Relaxed structures from a DFT study of the hcp Ru(0001) / 12.3 B atoms per nm² / hcp Ru(0001) junction

They can include metastable forms and reference structures, such as a clean host or a free molecule. Learned potentials proposed many of the starting structures, and made any amorphous part.

One of the parted halves (BRu45), relaxed in r2SCAN with the first 18 atoms held:
46
Lattice="8.1127 0 0 -4.0563 7.0258 0 0 0 33" pbc="T T F"
Ru 0 1.561 6.5
Ru 2.704 1.561 6.5
Ru 5.408 1.561 6.5
Ru -1.352 3.903 6.5
Ru 1.352 3.903 6.5
Ru 4.056 3.903 6.5
Ru -2.704 6.245 6.5
Ru 0 6.245 6.5
Ru 2.704 6.245 6.5
Ru 0 0 8.631
Ru 2.704 0 8.631
Ru 5.408 0 8.631
Ru -1.352 2.342 8.631
Ru 1.352 2.342 8.631
Ru 4.056 2.342 8.631
Ru -2.704 4.684 8.631
Ru 0 4.684 8.631
Ru 2.704 4.684 8.631
Ru -1.353 3.9 10.744
Ru 1.354 3.9 10.744
Ru 0.001 6.244 10.744
Ru 0.001 1.562 10.765
Ru 2.702 1.558 10.766
Ru 5.412 1.558 10.766
Ru 4.057 3.904 10.767
Ru -2.702 6.243 10.765
Ru 2.703 6.243 10.765
Ru 0.001 0 12.905
Ru 4.058 2.342 12.912
Ru -1.35 2.352 12.904
Ru 1.352 2.351 12.905
Ru -2.694 4.681 12.903
Ru 0.001 4.686 12.917
Ru 2.697 4.681 12.903
Ru -1.343 7.02 12.905
Ru 1.346 7.02 12.905
Ru 2.626 1.515 15.015
Ru 5.49 1.514 15.015
Ru 0.002 1.564 14.962
Ru -1.317 3.922 14.959
Ru 1.321 3.922 14.959
Ru 4.058 3.994 15.014
Ru -2.697 6.242 14.961
Ru 0.002 6.207 14.961
Ru 2.7 6.241 14.961
B 4.058 2.341 16.147

One of the parted halves (B6Ru45), relaxed in r2SCAN with the first 18 atoms held:
51
Lattice="8.1127 0 0 -4.0563 7.0258 0 0 0 33" pbc="T T F"
Ru -0.001 0 24.295
Ru 2.704 0 24.295
Ru 5.408 0 24.295
Ru -1.353 2.342 24.295
Ru 1.352 2.342 24.295
Ru 4.056 2.342 24.295
Ru -2.705 4.684 24.295
Ru -0.001 4.684 24.295
Ru 2.704 4.684 24.295
Ru -0.001 1.562 26.426
Ru 2.704 1.562 26.426
Ru 5.408 1.562 26.426
Ru -1.353 3.903 26.426
Ru 1.352 3.903 26.426
Ru 4.056 3.903 26.426
Ru -2.705 6.245 26.426
Ru -0.001 6.245 26.426
Ru 2.704 6.245 26.426
B 2.585 0.07 16.428
B 5.527 0.07 16.428
B 4.056 0.905 16.39
B -0.001 4.547 16.426
B -1.46 5.402 16.389
B 1.459 5.402 16.39
Ru 2.685 1.611 17.892
Ru 5.427 1.612 17.892
Ru -1.386 3.864 17.892
Ru 1.384 3.864 17.892
Ru 4.056 3.902 17.945
Ru -2.756 6.237 17.89
Ru 0 6.246 17.914
Ru 2.755 6.237 17.891
Ru 0 1.562 17.978
Ru -0.001 0.023 20.047
Ru 2.699 0.002 20.045
Ru 5.413 0.003 20.046
Ru -1.333 2.33 20.047
Ru 1.332 2.33 20.047
Ru 4.056 2.354 20.012
Ru -0.001 4.679 20.047
Ru 2.714 4.678 20.015
Ru 5.398 4.678 20.015
Ru 0 1.562 22.213
Ru 2.706 1.566 22.17
Ru 5.406 1.566 22.17
Ru -1.357 3.904 22.17
Ru 1.356 3.904 22.17
Ru 4.056 3.904 22.17
Ru -2.706 6.243 22.169
Ru 0 6.247 22.17
Ru 2.705 6.243 22.169

One of the parted halves (B3Ru44), relaxed in r2SCAN with the first 18 atoms held:
47
Lattice="8.1127 0 0 -4.0563 7.0258 0 0 0 33" pbc="T T F"
Ru 0 1.561 6.5
Ru 2.704 1.561 6.5
Ru 5.408 1.561 6.5
Ru -1.352 3.903 6.5
Ru 1.352 3.903 6.5
Ru 4.056 3.903 6.5
Ru -2.704 6.245 6.5
Ru 0 6.245 6.5
Ru 2.704 6.245 6.5
Ru 0 0 8.631
Ru 2.704 0 8.631
Ru 5.408 0 8.631
Ru -1.352 2.342 8.631
Ru 1.352 2.342 8.631
Ru 4.056 2.342 8.631
Ru -2.704 4.684 8.631
Ru 0 4.684 8.631
Ru 2.704 4.684 8.631
Ru -1.369 3.892 10.742
Ru -2.723 6.236 10.741
Ru 0.02 1.573 10.767
Ru 2.702 1.564 10.763
Ru 5.419 1.562 10.77
Ru 1.352 3.902 10.764
Ru 4.043 3.895 10.753
Ru 0.009 6.251 10.758
Ru 2.71 6.254 10.77
Ru -0.031 4.713 12.806
Ru -1.345 6.985 12.804
Ru 0.03 0.035 12.911
Ru -1.307 2.35 12.912
Ru 4.07 2.306 12.903
Ru 2.681 4.71 12.901
Ru 5.36 4.657 12.893
Ru 1.341 7.018 12.915
Ru 1.428 2.387 13.001
Ru 3.077 1.048 15.043
Ru 0.06 1.597 14.994
Ru 5.547 1.676 14.997
Ru 3.901 3.812 14.984
Ru -1.468 3.929 14.96
Ru 1.091 4.49 15.046
Ru -2.738 6.135 14.959
Ru 2.874 6.306 14.997
B 1.942 2.686 15.368
B 0.805 6.711 15.401
B -0.668 5.86 15.486

One of the parted halves (B4Ru46), relaxed in r2SCAN with the first 18 atoms held:
50
Lattice="8.1127 0 0 -4.0563 7.0258 0 0 0 33" pbc="T T F"
Ru -0.001 0 24.295
Ru 2.704 0 24.295
Ru 5.408 0 24.295
Ru -1.353 2.342 24.295
Ru 1.352 2.342 24.295
Ru 4.056 2.342 24.295
Ru -2.705 4.684 24.295
Ru -0.001 4.684 24.295
Ru 2.704 4.684 24.295
Ru -0.001 1.562 26.426
Ru 2.704 1.562 26.426
Ru 5.408 1.562 26.426
Ru -1.353 3.903 26.426
Ru 1.352 3.903 26.426
Ru 4.056 3.903 26.426
Ru -2.705 6.245 26.426
Ru -0.001 6.245 26.426
Ru 2.704 6.245 26.426
Ru -1.268 5.482 15.572
B 5.324 4.538 16.446
B 0.174 4.61 16.533
B 2.794 0.163 16.559
B 3.865 5.394 16.552
Ru -2.742 6.291 17.827
Ru 2.711 1.624 17.946
Ru -1.348 3.818 17.864
Ru 1.406 3.85 17.922
Ru 4.022 3.803 17.919
Ru 0.085 6.269 17.904
Ru 2.712 6.297 17.889
Ru 5.442 1.539 17.985
Ru -0.022 1.569 17.978
Ru 1.335 2.329 20.047
Ru 6.757 2.33 20.009
Ru -2.695 4.683 20.022
Ru 0.002 4.681 20
Ru 2.704 4.691 20.03
Ru -1.351 7.011 20.014
Ru 4.048 7.024 19.993
Ru 5.394 0.011 20.073
Ru 4.067 2.326 20.062
Ru 4.06 3.908 22.15
Ru -0.001 1.56 22.187
Ru 2.696 1.557 22.155
Ru 5.411 1.561 22.194
Ru -1.353 3.904 22.174
Ru 1.35 3.9 22.156
Ru -2.706 6.243 22.167
Ru -0.003 6.239 22.187
Ru 2.703 6.248 22.173
